Relaxed point defects in Y2Ti2O7 (Fd-3m)

Each is one defect in a periodic cell, named by the atoms that it adds and removes. Nearby atoms may have rearranged, and its site needn't be the most stable one. Unless it was free, the lattice is the bulk crystal's, which may come from another functional.

O in place of one Y atom (O57Ti16Y15, charge -1), loosely relaxed in r2SCAN+rVV10:
88
Lattice="0 10.0718 0 -10.0718 0 0 0 0 10.0718" pbc="T T T"
Ti -2.723 2.738 0.004
Ti -0.004 5.027 0.033
Y -5.114 5.075 0.03
Ti -7.53 7.528 0.005
Y -2.397 7.662 0.115
O -1.317 3.793 0.819
O -6.275 8.8 0.808
O -1.709 1.299 1.157
O -3.764 6.31 1.245
O -3.745 9.299 1.236
O -8.754 1.313 1.339
O -5.819 1.255 1.252
O -3.837 3.387 1.292
O -8.842 4.28 1.296
O -6.685 6.266 1.273
O -0.816 6.301 1.269
O -8.737 8.13 1.328
O -6.311 3.771 1.767
O -1.322 8.746 1.917
Y -7.67 9.914 2.365
Y -10 2.514 2.525
Ti -5.118 2.474 2.55
Ti -7.543 5.023 2.542
Y -2.512 5.068 2.55
Ti -10.046 7.54 2.547
Y -5.067 7.519 2.529
Ti -2.555 9.968 2.599
O -3.771 1.275 3.296
O -8.823 6.272 3.417
O -1.268 0.855 3.736
O -6.321 8.819 3.747
O -6.312 1.704 3.787
O -8.327 3.763 3.786
O -4.242 3.767 3.789
O -1.251 3.782 3.796
O -6.295 5.859 3.789
O -1.274 6.688 3.796
O -9.266 8.84 3.773
O -3.408 8.804 3.794
O -3.785 6.294 4.226
O -8.846 1.295 4.328
Y -5.081 0.002 5.029
Ti -0.029 0.029 5.044
Ti -7.535 2.499 5.035
Y -2.526 2.515 5.045
Ti -5.013 5.018 5.043
Y -0.001 5.076 5.045
Y -7.555 7.554 5.035
Ti -2.501 7.534 5.056
O -1.296 8.839 5.731
O -6.3 3.782 5.858
O -3.788 1.239 6.288
O -6.692 1.269 6.277
O -8.812 3.396 6.293
O -3.773 4.236 6.297
O -8.809 6.307 6.322
O -5.855 6.289 6.299
O -1.694 6.298 6.29
O -3.76 8.321 6.303
O -8.839 9.257 6.295
O -0.853 1.25 6.353
O -6.272 8.815 6.651
O -1.289 3.745 6.794
Ti -9.965 2.544 7.496
Y -5.061 2.511 7.531
Y -7.499 5.068 7.546
Ti -2.465 5.107 7.537
Ti -7.525 10.025 7.526
Ti -5.01 7.53 7.558
Y -2.522 10.007 7.57
Y -9.907 7.647 7.699
O -8.742 1.307 8.149
O -3.752 6.323 8.316
O -8.131 8.722 8.74
O -1.343 8.678 8.682
O -6.302 0.809 8.802
O -6.322 3.746 8.837
O -3.405 3.841 8.798
O -1.247 5.779 8.825
O -6.259 6.671 8.822
O -4.292 8.845 8.791
O -9.307 3.725 8.856
O -1.302 1.685 8.958
O -3.796 1.316 9.278
O -8.797 6.261 9.266
Y -7.678 2.37 9.953
Ti -5.03 0.017 10.061
O -1.012 0.761 10.065

O in place of one Y atom (O57Ti16Y15, charge -3), loosely relaxed in r2SCAN+rVV10:
88
Lattice="0 10.0718 0 -10.0718 0 0 0 0 10.0718" pbc="T T T"
Y -5.079 4.993 0.038
Y -2.431 7.64 0.076
O -1.251 3.716 0.781
O -6.354 8.82 0.781
O -9.141 0.931 0.928
O -5.673 1.247 1.242
O -8.825 4.397 1.242
O -3.775 6.297 1.233
O -0.87 6.252 1.246
O -3.818 9.202 1.247
O -2.021 1.295 1.295
O -3.792 3.405 1.255
O -6.668 6.278 1.255
O -8.778 8.051 1.294
O -8.26 1.811 1.793
O -6.279 3.792 1.774
O -1.376 8.696 1.928
Y -0.244 2.343 2.348
Y -7.729 9.825 2.348
Ti -5.053 2.516 2.517
Ti -7.557 5.018 2.517
Y -2.544 5.031 2.524
Y -5.042 7.529 2.523
Ti -0.044 7.48 2.51
Ti -2.592 10.028 2.511
O -3.794 1.257 3.409
O -8.815 6.277 3.408
O -1.255 0.784 3.717
O -1.244 3.715 3.712
O -9.289 8.816 3.717
O -6.356 8.827 3.716
O -6.285 1.767 3.783
O -8.304 3.786 3.783
O -4.203 3.782 3.781
O -6.29 5.868 3.781
O -1.271 6.64 3.802
O -3.431 8.801 3.803
O -3.788 6.286 4.21
O -8.828 1.242 4.373
Y -5.08 0.038 4.992
Ti -7.56 2.51 5.024
Y -2.54 2.523 5.028
Y -10.035 4.992 4.991
Ti -5.037 5.035 5.032
Y -7.551 7.529 5.028
Ti -0.009 10.062 4.996
Ti -2.516 7.555 5.056
O -1.266 8.806 5.794
O -6.289 3.782 5.856
O -0.87 1.247 6.249
O -8.824 9.2 6.25
O -3.776 1.237 6.294
O -6.667 1.258 6.271
O -8.813 3.404 6.271
O -3.788 4.21 6.284
O -8.836 6.294 6.295
O -5.861 6.284 6.285
O -1.764 6.311 6.31
O -3.76 8.307 6.311
O -1.269 3.803 6.636
O -6.268 8.801 6.636
Y -5.036 2.528 7.527
Ti -0.053 2.513 7.482
Y -7.543 5.035 7.525
Ti -7.558 10.018 7.482
Y -2.439 0.067 7.634
Ti -2.514 5.06 7.555
Y -10.006 7.633 7.635
Ti -5.011 7.558 7.556
O -8.777 1.294 8.03
O -3.763 6.308 8.297
O -1.374 1.92 8.696
O -8.151 8.697 8.696
O -6.355 0.779 8.813
O -9.292 3.716 8.814
O -6.356 3.716 8.825
O -3.427 3.805 8.801
O -1.265 5.802 8.805
O -6.266 6.646 8.8
O -4.266 8.807 8.806
O -1.293 8.78 8.78
O -3.819 1.249 9.203
O -8.822 6.252 9.201
Y -7.732 2.338 9.803
Ti -2.59 2.511 10.026
Ti -7.561 7.482 10.028
Ti -0.008 4.995 10.061
Ti -5.076 10.063 10.062

O in place of one Y atom (O57Ti16Y15, charge -5), loosely relaxed in r2SCAN+rVV10:
88
Lattice="0 10.0718 0 -10.0718 0 0 0 0 10.0718" pbc="T T T"
Y -5.098 4.973 0.077
Y -2.455 7.615 0.071
O -9.371 0.689 0.708
O -1.21 3.657 0.741
O -6.416 8.864 0.737
O -2.102 1.235 1.239
O -0.91 6.221 1.247
O -8.834 7.971 1.238
O -3.855 9.164 1.248
O -5.581 1.269 1.263
O -3.746 3.405 1.268
O -8.803 4.516 1.267
O -6.661 6.328 1.269
O -3.785 6.287 1.262
O -6.128 3.945 1.887
O -1.427 8.645 1.929
O -8.017 2.074 2.015
Y -0.095 2.175 2.184
Y -7.89 9.989 2.188
Ti -5.034 2.538 2.542
Ti -7.53 5.037 2.545
Y -2.503 4.995 2.518
Ti -0.05 7.474 2.498
Y -5.077 7.567 2.521
Ti -2.598 10.015 2.501
O -3.754 1.267 3.411
O -8.804 6.324 3.415
O -1.224 0.742 3.663
O -1.161 3.661 3.659
O -9.333 8.855 3.659
O -6.41 8.909 3.66
O -4.128 3.8 3.809
O -6.269 5.947 3.809
O -1.261 6.612 3.816
O -3.459 8.811 3.819
O -6.153 1.867 3.918
O -8.2 3.927 3.927
O -3.776 6.294 4.234
O -8.809 1.269 4.444
Y -5.105 0.075 4.969
Ti -7.539 2.533 5.046
Y -2.497 2.51 4.987
Y -9.999 4.97 4.971
Ti -5.029 5.04 5.039
Y -7.558 7.571 4.99
Ti -0.004 10.066 4.979
Ti -2.516 7.551 5.052
O -1.261 8.81 5.765
O -6.266 3.804 5.927
O -0.904 1.248 6.214
O -8.822 9.166 6.212
O -6.668 1.271 6.315
O -3.786 1.264 6.284
O -8.801 3.404 6.318
O -3.778 4.239 6.299
O -8.808 6.286 6.287
O -5.835 6.293 6.3
O -1.762 6.33 6.33
O -3.738 8.305 6.333
O -1.261 3.813 6.613
O -6.254 8.811 6.61
Ti -0.062 2.499 7.479
Ti -7.566 10.006 7.476
Y -2.463 0.063 7.612
Y -5.072 2.521 7.566
Y -7.549 5 7.567
Ti -2.515 5.054 7.555
Y -10.007 7.61 7.614
Ti -5.013 7.552 7.554
O -8.837 1.232 7.952
O -3.738 6.331 8.306
O -1.424 1.913 8.646
O -8.154 8.646 8.643
O -1.34 8.731 8.73
O -6.41 0.735 8.846
O -3.45 3.818 8.812
O -1.257 5.782 8.807
O -6.252 6.619 8.813
O -4.291 8.814 8.809
O -9.334 3.658 8.853
O -6.406 3.663 8.905
O -3.853 1.253 9.166
O -8.818 6.22 9.163
Y -7.898 2.169 9.944
Ti -2.595 2.498 10.02
Ti -7.571 7.475 10.022
Ti -0.006 4.983 10.064
Ti -5.09 10.064 10.064

O in place of one Y atom (O57Ti16Y15, charge -2, atomic moments summing to 0.9 μB), loosely relaxed in r2SCAN+rVV10:
88
Lattice="0 10.0718 0 -10.0718 0 0 0 0 10.0718" pbc="T T T"
Ti -5.072 0.029 0.026
Ti -10.068 5.009 0.021
Y -5.084 5.056 0.035
Y -2.432 7.739 0.143
O -1.335 0.321 0.275
O -6.304 8.814 0.809
O -1.25 3.731 0.856
O -1.796 1.22 1.212
O -3.756 6.332 1.242
O -0.806 6.297 1.235
O -8.78 1.29 1.295
O -5.816 1.271 1.272
O -3.772 3.376 1.284
O -8.793 4.245 1.257
O -6.689 6.282 1.278
O -8.754 8.122 1.322
O -3.793 9.299 1.304
O -6.255 3.814 1.787
O -1.385 8.691 2.018
Y -7.692 9.929 2.377
Y -9.985 2.511 2.514
Ti -5.062 2.523 2.537
Ti -7.54 5.026 2.526
Y -2.509 5.039 2.529
Y -5.065 7.526 2.537
Ti -10.055 7.506 2.554
Ti -2.613 9.967 2.69
O -3.771 1.277 3.377
O -8.807 6.26 3.398
O -1.248 0.857 3.724
O -6.32 8.842 3.748
O -6.263 1.779 3.808
O -8.332 3.757 3.758
O -4.205 3.787 3.796
O -1.242 3.761 3.764
O -6.294 5.863 3.798
O -1.267 6.64 3.801
O -9.238 8.812 3.753
O -3.458 8.8 3.845
O -3.78 6.296 4.22
O -8.796 1.258 4.251
Ti -0.01 0.013 5.009
Ti -7.544 2.51 5.034
Y -2.508 2.519 5.042
Y -0.004 5.045 5.042
Y -7.534 7.551 5.037
Y -5.068 0.009 5.073
Ti -5.015 5.043 5.052
Ti -2.495 7.524 5.093
O -1.247 8.812 5.629
O -6.294 3.796 5.859
O -3.756 1.241 6.339
O -0.811 1.237 6.296
O -6.683 1.276 6.282
O -8.803 3.397 6.258
O -3.781 4.215 6.306
O -8.796 6.3 6.303
O -5.832 6.303 6.307
O -1.685 6.328 6.326
O -3.744 8.311 6.324
O -8.822 9.25 6.285
O -1.265 3.806 6.633
O -6.26 8.824 6.666
Y -5.064 2.54 7.526
Ti -10.055 2.558 7.502
Y -7.523 5.039 7.547
Ti -2.487 5.097 7.527
Ti -7.544 10.053 7.524
Y -9.903 7.646 7.647
Ti -4.985 7.57 7.574
Y -2.431 0.164 7.766
O -8.757 1.322 8.113
O -3.727 6.346 8.304
O -1.389 8.601 8.599
O -1.389 2.039 8.686
O -8.132 8.724 8.726
O -6.311 0.807 8.814
O -6.327 3.745 8.846
O -9.242 3.755 8.809
O -3.463 3.865 8.811
O -1.243 5.638 8.816
O -6.25 6.669 8.831
O -4.268 8.865 8.849
O -3.803 1.323 9.298
O -8.815 6.284 9.253
Y -7.707 2.367 9.92
Ti -2.62 2.708 9.973
Ti -7.542 7.523 10.064

O in place of one Y atom (O57Ti16Y15, charge -4, atomic moments summing to 0.8 μB), loosely relaxed in r2SCAN+rVV10:
88
Lattice="0 10.0718 0 -10.0718 0 0 0 0 10.0718" pbc="T T T"
Y -5.101 4.97 0.07
Y -2.448 7.623 0.064
O -6.389 8.844 0.75
O -9.305 0.763 0.768
O -1.229 3.683 0.754
O -0.894 6.234 1.247
O -3.783 6.289 1.247
O -3.84 9.179 1.249
O -5.617 1.263 1.254
O -2.068 1.263 1.264
O -3.766 3.41 1.264
O -8.81 4.469 1.259
O -6.659 6.308 1.265
O -8.808 8.006 1.263
O -6.206 3.867 1.841
O -8.122 1.957 1.928
O -1.403 8.67 1.923
Y -0.178 2.249 2.257
Y -7.818 9.899 2.257
Ti -5.034 2.527 2.532
Ti -7.541 5.04 2.535
Y -2.517 5.014 2.523
Ti -0.051 7.475 2.503
Y -5.057 7.554 2.526
Ti -2.596 10.017 2.505
O -3.77 1.264 3.413
O -8.806 6.308 3.416
O -1.238 0.756 3.687
O -1.196 3.681 3.681
O -9.319 8.84 3.682
O -6.391 8.875 3.679
O -4.161 3.796 3.799
O -6.273 5.914 3.8
O -1.263 6.626 3.812
O -3.445 8.809 3.814
O -6.219 1.826 3.852
O -8.243 3.859 3.856
O -3.777 6.293 4.222
O -8.817 1.261 4.424
Y -5.103 0.067 4.968
Ti -7.549 2.524 5.045
Y -2.515 2.517 5.009
Y -10.005 4.972 4.971
Ti -5.031 5.037 5.036
Y -7.551 7.556 5.009
Ti -0.005 10.066 4.989
Ti -2.515 7.553 5.057
O -1.261 8.809 5.784
O -6.272 3.798 5.896
O -0.892 1.249 6.23
O -8.821 9.179 6.227
O -3.783 1.248 6.286
O -6.663 1.268 6.298
O -8.804 3.409 6.301
O -3.778 4.226 6.296
O -8.82 6.288 6.288
O -5.846 6.292 6.297
O -1.76 6.323 6.323
O -3.745 8.307 6.325
O -1.261 3.812 6.623
O -6.257 8.81 6.622
Y -5.052 2.529 7.548
Ti -0.06 2.505 7.479
Y -7.541 5.018 7.549
Ti -7.562 10.009 7.477
Y -2.454 0.06 7.621
Ti -2.513 5.058 7.556
Y -10.01 7.618 7.621
Ti -5.01 7.553 7.554
O -8.809 1.261 7.984
O -3.744 6.326 8.304
O -1.402 1.914 8.669
O -8.155 8.668 8.667
O -6.387 0.75 8.832
O -9.32 3.681 8.838
O -3.44 3.817 8.81
O -1.257 5.796 8.807
O -6.254 6.631 8.811
O -4.275 8.813 8.807
O -1.312 8.759 8.758
O -6.39 3.679 8.873
O -3.84 1.255 9.18
O -8.817 6.232 9.179
Y -7.825 2.241 9.871
Ti -2.595 2.505 10.021
Ti -7.565 7.476 10.021
Ti -0.005 4.988 10.065
Ti -5.083 10.065 10.064

O in place of one Ti atom (O57Ti15Y16, charge +2, atomic moments summing to 1.7 μB), loosely relaxed in r2SCAN+rVV10:
88
Lattice="0 10.0718 0 -10.0718 0 0 0 0 10.0718" pbc="T T T"
Y -0.096 0.17 -0.001
Ti -2.503 2.601 0.084
Ti -7.481 7.557 0.05
O -1.24 3.852 0.811
O -6.23 8.783 0.793
O -8.812 4.162 1.163
O -3.737 6.318 1.168
O -0.777 6.364 1.228
O -5.796 1.147 1.287
O -8.787 1.261 1.284
O -1.686 1.33 1.323
O -8.743 8.273 1.347
O -3.707 9.295 1.253
O -3.732 3.342 1.448
O -6.648 6.234 1.406
O -6.276 3.649 1.562
O -1.22 8.926 1.719
Ti -7.547 4.741 2.287
Ti -5.073 2.333 2.427
Y -4.88 7.699 2.447
Y -2.412 5.151 2.471
Ti -0.101 7.722 2.485
Y -7.564 9.979 2.496
Ti -2.517 0.092 2.594
Y -0.013 2.509 2.554
O -8.836 6.167 3.181
O -3.738 1.369 3.392
O -8.312 3.707 3.692
O -7.576 6.247 3.683
O -1.236 0.79 3.828
O -6.317 1.654 3.751
O -1.308 3.779 3.808
O -1.166 6.723 3.769
O -6.262 8.771 3.804
O -3.301 8.915 3.792
O -3.767 6.37 3.924
O -9.25 8.745 3.859
O -4.578 3.788 3.979
O -8.835 1.199 4.229
O -5.538 4.506 4.589
Ti -2.662 7.394 4.932
Y -5.046 0.08 5.015
Ti -7.675 2.376 4.991
Ti -0.096 9.964 5.13
Y -2.422 2.473 5.185
Y -0.117 5.041 5.191
Y -7.544 7.862 5.347
O -6.154 3.811 5.59
O -1.255 8.726 5.873
O -1.891 6.166 6.184
O -3.815 8.263 6.236
O -3.753 1.168 6.331
O -6.736 1.372 6.339
O -8.724 3.354 6.275
O -8.885 6.369 6.287
O -6.099 6.416 6.325
O -0.816 1.223 6.356
O -3.695 3.918 6.409
O -8.825 9.373 6.411
O -1.178 3.781 6.764
O -6.228 8.961 6.82
Ti -2.654 4.95 7.448
Ti -5.095 7.431 7.444
Y -2.555 9.865 7.439
Y -7.552 5.114 7.547
Ti -10.054 2.542 7.596
Ti -7.485 0.085 7.652
Y -4.888 2.468 7.682
Y -9.953 7.618 7.688
O -3.798 6.262 8.288
O -8.803 1.283 8.414
O -6.291 3.78 8.729
O -1.241 5.89 8.745
O -9.256 3.824 8.781
O -4.183 8.778 8.781
O -1.228 8.862 8.84
O -6.25 0.842 8.873
O -1.208 1.845 8.889
O -6.255 6.707 8.903
O -8.271 8.82 8.874
O -3.352 3.819 8.955
O -3.718 1.255 9.311
O -8.779 6.31 9.28
Y -2.529 7.49 9.928
Y -7.583 2.491 9.97
Ti -0.067 5.113 9.962
Ti -4.904 9.995 9.997
Y -5.028 5.038 10.067

O in place of one Ti atom (O57Ti15Y16, charge +4), loosely relaxed in r2SCAN+rVV10:
88
Lattice="0 10.0718 0 -10.0718 0 0 0 0 10.0718" pbc="T T T"
Y -7.537 2.481 0.019
Ti -0.025 5.016 0.048
Ti -7.557 7.543 0.045
Y -2.487 7.558 0.04
Y -10.023 9.995 0.005
Ti -5.073 0.083 0.086
Ti -2.492 2.381 0.062
O -1.269 3.737 0.764
O -6.289 8.814 0.788
O -3.78 3.366 1.087
O -8.831 1.238 1.239
O -1.722 1.22 1.232
O -5.862 1.281 1.247
O -8.791 4.184 1.247
O -3.765 9.247 1.223
O -6.733 6.295 1.292
O -3.763 6.289 1.271
O -0.791 6.252 1.286
O -8.795 8.346 1.276
O -1.235 8.791 1.698
O -6.234 3.808 1.783
Y -5.06 7.626 2.4
Y -7.545 10.02 2.428
Y -0.016 2.48 2.503
Ti -7.599 4.927 2.45
Y -2.519 4.969 2.508
Ti -0.027 7.527 2.544
Ti -2.547 10.008 2.526
Ti -4.87 2.643 2.57
O -3.802 1.151 3.242
O -8.753 6.286 3.327
O -6.21 1.754 3.736
O -8.338 3.713 3.729
O -3.947 3.661 3.747
O -3.319 8.733 3.737
O -6.309 8.84 3.747
O -1.284 0.818 3.772
O -1.173 3.78 3.774
O -1.359 6.73 3.765
O -9.329 8.781 3.798
O -6.242 6.013 3.879
O -8.804 1.188 4.129
O -3.989 6.322 4.293
Ti -7.523 2.316 4.832
O -5.243 5.65 4.875
Ti -0.039 0.024 5.008
Y -9.97 5.071 4.972
Y -7.653 7.682 5.033
Y -4.99 10.048 4.979
Y -2.431 2.511 5.067
Ti -2.494 7.659 5.081
O -1.3 8.866 5.845
O -5.698 6.266 6.044
O -7.093 3.75 6.126
O -6.742 1.16 6.209
O -3.79 1.257 6.27
O -0.702 1.323 6.261
O -8.566 3.439 6.274
O -8.787 6.338 6.334
O -1.672 6.358 6.266
O -3.777 8.401 6.29
O -8.856 9.277 6.29
O -1.114 3.849 6.695
O -6.333 8.701 6.765
O -3.789 3.961 7.024
Ti -2.306 5.193 7.522
Y -10.037 7.632 7.549
Ti -7.554 9.976 7.533
Y -2.565 0.021 7.585
Y -5.256 2.292 7.586
Ti -0.008 2.464 7.667
Ti -4.923 7.639 7.657
Y -7.663 5.149 7.8
O -8.796 1.26 8.335
O -3.686 6.343 8.352
O -3.452 3.772 8.49
O -6.279 6.723 8.745
O -6.333 0.733 8.813
O -1.27 1.71 8.784
O -9.271 3.79 8.818
O -1.204 5.865 8.829
O -8.38 8.789 8.81
O -4.217 8.849 8.805
O -1.274 8.826 8.806
O -6.311 3.757 8.854
O -3.8 1.274 9.249
O -8.829 6.312 9.371
Y -5.037 5.074 10.027

O in place of one Ti atom (O57Ti15Y16, charge -2), loosely relaxed in r2SCAN+rVV10:
88
Lattice="0 10.0718 0 -10.0718 0 0 0 0 10.0718" pbc="T T T"
Y -0.081 0.025 0.036
Y -5.093 5.064 0.006
Y -2.539 7.534 0.017
Ti -10.008 4.965 0.051
O -1.234 3.697 0.8
O -6.339 8.827 0.814
O -3.819 3.338 1.098
O -5.858 1.25 1.231
O -1.853 1.178 1.193
O -8.848 1.275 1.245
O -6.771 6.294 1.214
O -3.813 9.222 1.216
O -8.778 4.234 1.283
O -0.798 6.227 1.316
O -3.799 6.282 1.301
O -8.839 8.373 1.26
O -1.291 8.759 1.666
O -6.267 3.809 1.758
Y -2.561 4.862 2.434
Y -5.138 7.609 2.431
Y -7.575 0.038 2.512
Ti -5.045 2.538 2.542
Ti -0.015 7.502 2.513
Ti -2.575 10.002 2.467
Y -9.856 2.662 2.585
Ti -7.392 5.145 2.658
O -3.842 1.066 3.34
O -8.827 6.301 3.34
O -3.958 3.551 3.584
O -1.281 0.734 3.72
O -6.269 6.101 3.698
O -3.382 8.612 3.712
O -6.298 1.764 3.78
O -8.282 3.835 3.81
O -1.194 3.751 3.773
O -1.231 6.821 3.834
O -9.273 8.839 3.754
O -6.346 8.867 3.771
O -8.815 1.305 4.201
O -3.427 5.933 4.418
Y -2.541 2.374 4.849
Ti -10.023 0.065 4.95
Y -7.572 7.495 5.01
Ti -7.432 2.675 5.125
Y -0.152 5.089 5.123
Ti -2.47 7.632 5.087
Y -5.099 10.05 5.066
O -4.269 5.319 5.392
O -1.296 8.881 5.875
O -6.313 3.718 6.079
O -3.543 4.26 6.077
O -0.794 1.312 6.226
O -6.774 1.224 6.255
O -3.793 1.266 6.277
O -8.85 3.354 6.284
O -8.904 6.306 6.298
O -3.831 8.334 6.265
O -8.847 9.271 6.292
O -6.213 6.414 6.41
O -1.66 6.38 6.398
O -1.225 3.842 6.843
O -6.28 8.892 6.775
Ti -5.159 7.447 7.45
Ti -7.592 0.019 7.513
Y -5.065 2.541 7.531
Ti -0.034 2.51 7.507
Y -7.58 5.028 7.509
Ti -2.472 5.117 7.634
Y -10.046 7.622 7.565
Y -2.597 10.047 7.576
O -8.818 1.276 8.361
O -3.834 6.266 8.357
O -3.345 3.72 8.666
O -6.313 0.841 8.786
O -1.277 1.662 8.773
O -9.27 3.76 8.835
O -6.316 3.788 8.847
O -8.384 8.827 8.805
O -4.254 8.805 8.793
O -1.296 8.815 8.828
O -1.308 5.846 8.913
O -6.29 6.777 8.886
O -3.796 1.232 9.231
O -8.856 6.308 9.26
Y -7.546 2.478 10.037
Ti -2.555 2.491 10.018
Ti -5.076 10.045 10.005
Ti -7.607 7.558 10.054

O in place of one Ti atom (O57Ti15Y16, charge -4), loosely relaxed in r2SCAN+rVV10:
88
Lattice="0 10.0718 0 -10.0718 0 0 0 0 10.0718" pbc="T T T"
Ti -5.003 0.022 0.002
Y -7.53 2.597 0.016
Y -5.118 5.185 0.034
Ti -2.427 2.557 0.085
O -6.32 8.886 0.81
O -1.178 3.788 0.857
O -8.715 4.305 1.147
O -8.812 1.302 1.221
O -5.857 1.332 1.186
O -3.752 3.359 1.248
O -6.779 6.327 1.224
O -3.766 6.346 1.245
O -0.756 6.336 1.207
O -1.672 1.255 1.298
O -8.827 8.416 1.253
O -3.789 9.294 1.263
O -1.297 8.809 1.723
O -6.248 3.863 1.758
Y -7.534 0.041 2.475
Ti -0.014 7.578 2.503
Ti -2.543 0.002 2.588
Y -0.038 2.472 2.556
Ti -4.973 2.657 2.598
Y -2.591 5.031 2.558
Ti -7.477 5.124 2.62
Y -5.01 7.569 2.598
O -3.828 1.228 3.333
O -8.877 6.294 3.331
O -8.507 3.765 3.643
O -6.302 1.732 3.734
O -4.053 3.718 3.735
O -6.39 6.119 3.682
O -1.25 6.735 3.747
O -1.303 0.8 3.814
O -1.292 3.763 3.784
O -9.263 8.823 3.759
O -3.367 8.844 3.792
O -6.318 8.872 3.78
O -3.735 6.349 4.034
O -8.877 1.268 4.115
Ti -7.603 2.543 4.937
Y -0.015 5.049 4.965
Ti -2.632 7.43 4.958
Y -5.17 0.102 5.054
Y -2.628 2.597 5.06
Y -7.52 7.526 5.052
Ti -10.066 10.004 5.082
O -6.512 4.176 5.22
O -1.295 8.802 5.778
O -7.107 0.98 6.029
O -6.23 3.186 6.234
O -8.844 3.325 6.212
O -3.807 1.223 6.339
O -0.761 1.205 6.339
O -8.835 6.237 6.274
O -1.722 6.271 6.253
O -3.776 8.313 6.28
O -8.877 9.125 6.331
O -3.713 4.053 6.444
O -6.053 6.37 6.43
O -1.22 3.77 6.728
O -6.247 8.864 6.759
Y -7.467 4.871 7.323
Y -2.534 9.916 7.424
Ti -7.532 0.025 7.526
Ti -0.011 2.535 7.54
Ti -2.574 5.026 7.484
Ti -5.077 7.481 7.475
Y -10.03 7.483 7.587
Y -4.722 2.574 7.826
O -8.767 1.289 8.376
O -3.773 6.292 8.354
O -6.206 0.86 8.686
O -9.234 3.798 8.744
O -1.204 1.759 8.844
O -1.231 5.877 8.792
O -8.387 8.844 8.815
O -4.165 8.849 8.799
O -1.231 8.823 8.796
O -6.233 3.841 8.858
O -3.203 3.831 8.922
O -6.199 6.884 8.935
O -8.768 6.326 9.221
O -3.686 1.274 9.364
Y -10.04 0.054 10.005
Y -2.505 7.553 10.043
Ti -9.992 5.069 10.052
Ti -7.544 7.598 10.062

O in place of one Ti atom (O57Ti15Y16, charge -6), loosely relaxed in r2SCAN+rVV10:
88
Lattice="0 10.0718 0 -10.0718 0 0 0 0 10.0718" pbc="T T T"
Y -7.546 2.515 0.025
Y -5.057 5.031 0.01
O -1.278 3.762 0.772
O -6.309 8.793 0.773
O -8.837 1.235 1.234
O -5.877 1.235 1.234
O -3.825 3.301 1.191
O -8.839 4.189 1.238
O -6.784 6.243 1.188
O -3.797 6.279 1.233
O -0.827 6.284 1.235
O -3.786 9.243 1.233
O -1.726 1.255 1.251
O -8.815 8.355 1.253
O -6.3 3.772 1.748
O -1.272 8.799 1.687
Y -10.048 2.519 2.517
Y -2.565 5.031 2.543
Ti -0.049 7.525 2.546
Ti -2.545 10.026 2.542
Y -7.572 10.06 2.503
Ti -4.986 2.597 2.6
Ti -7.471 5.092 2.602
Y -5.019 7.52 2.559
O -3.826 1.189 3.293
O -8.881 6.246 3.294
O -4.031 3.688 3.69
O -6.377 6.041 3.69
O -1.278 0.775 3.759
O -6.297 1.755 3.776
O -8.32 3.776 3.776
O -1.228 3.753 3.755
O -1.234 6.742 3.79
O -9.291 8.797 3.757
O -6.319 8.847 3.755
O -3.342 8.831 3.784
O -3.68 6.379 3.851
O -8.84 1.236 4.188
Y -5.066 0.019 5.02
Y -2.563 2.543 5.037
Y -10.061 5.017 5.016
Y -7.519 7.511 5.043
Ti -0.033 10.04 5.039
Ti -7.47 2.6 5.09
Ti -2.715 7.357 5.105
O -1.294 8.783 5.849
O -6.379 3.685 6.048
O -6.786 1.186 6.242
O -8.88 3.297 6.246
O -1.461 6.242 6.24
O -3.834 8.612 6.235
O -3.801 1.232 6.274
O -0.829 1.239 6.28
O -8.842 6.272 6.272
O -3.78 6.29 6.295
O -8.837 9.239 6.282
O -3.676 3.85 6.383
O -6.223 6.385 6.387
O -1.231 3.795 6.743
O -6.282 8.837 6.739
Ti -2.711 5.105 7.36
Ti -4.968 7.358 7.357
Ti -0.045 2.549 7.527
Y -5.015 2.558 7.519
Y -7.525 5.038 7.508
Y -0.045 7.505 7.507
Ti -7.53 10.029 7.527
Y -2.57 10.022 7.501
O -8.824 1.248 8.347
O -3.825 6.247 8.612
O -6.313 0.781 8.795
O -1.276 1.693 8.796
O -9.288 3.758 8.797
O -6.315 3.758 8.846
O -3.345 3.793 8.834
O -1.288 5.848 8.78
O -6.279 6.735 8.836
O -8.381 8.795 8.795
O -4.224 8.786 8.776
O -1.275 8.799 8.792
O -3.79 1.241 9.244
O -8.834 6.282 9.244
Ti -2.549 2.544 10.028
Ti -0.033 5.034 10.038
Ti -7.532 7.522 10.027
Y -2.558 7.508 10.028
Ti -5.037 10.035 10.036
Y -0.022 10.062 10.035
